Crystal record: Tl2Ga3P3S3 (Pm)

This crystal was modelled from In5P3S3 (Pmm2; itself a constructed crystal) by replacing 40% of the In by Tl in an ordered pattern, then replacing In by Ga.

How was it computed?
HSE06: hybrid DFT (our DFT code), gave the structure
r2SCAN: meta-GGA DFT (our DFT code), relaxed for itself

Computing times, on virtual CPUs of a shared AMD EPYC server
Method | k-points | One run
HSE06 (our DFT code) | 6×2×4 | 1.8 min on 2 CPUs
r2SCAN (our DFT code) | 6×2×4 | 61 s on 1 CPU
r2SCAN+SOC (our DFT code) | 6×2×4 | 78 s on 2 CPUs
TASK (VASP) | 6×2×4 | not given
DD-RSH-CAM (VASP) | 3×1×2 | not given
One run is the wall time to compute the 11-atom cell from scratch, at fixed geometry with those k-points, plus any analysis of its bands, orbitals and charges, which differs between methods. One run of DD-RSH-CAM (VASP) leaves out the run for its permittivity.

Spin-orbit coupling is left out of the properties listed below, though the crystal holds Tl. The formation energy's elemental references include orthorhombic P and the S8 molecule.

Where are the atoms?
data_Tl2Ga3P3S3
_symmetry_space_group_name_H-M 'Pm'
_symmetry_Int_Tables_number 6
_cell_length_a 5.646
_cell_length_b 3.931
_cell_length_c 11.814
_cell_angle_alpha 90
_cell_angle_beta 90.55
_cell_angle_gamma 90
loop_
_atom_site_label
_atom_site_fract_x
_atom_site_fract_y
_atom_site_fract_z
P1 0.2362 0.5 0.991
P2 0.7347 0 0.8405
P3 0.7958 0 0.1715
S1 0.7658 0 0.4837
S2 0.298 0.5 0.6646
S3 0.2567 0.5 0.3461
Ga1 0.9993 0 0.998
Tl1 0.9962 0 0.6606
Ga2 0.0204 0 0.3426
Ga3 0.494 0.5 0.8346
Tl2 0.5109 0.5 0.1669

What does the calculation predict?
Band gap (eV): HSE06 gives 1.50, r2SCAN gives 0.96
Formation energy (eV/atom): HSE06 gives −0.348, r2SCAN gives −0.375
Volume per atom (Å³): HSE06 gives 23.84, r2SCAN gives 23.70
Harmonic-mean electron mass (m_e): r2SCAN gives 0.139

In HSE06 the gap is nearly direct. Local-orbital optB88-vdW in the program CP2K disagrees on the band gap, giving 0.24 eV. All-electron PBEsol in the program FLEUR disagrees on the band gap, giving 0.57 eV.

What is known of its stability?
At 0 K, HSE06 finds no imaginary vibration at the zone centre.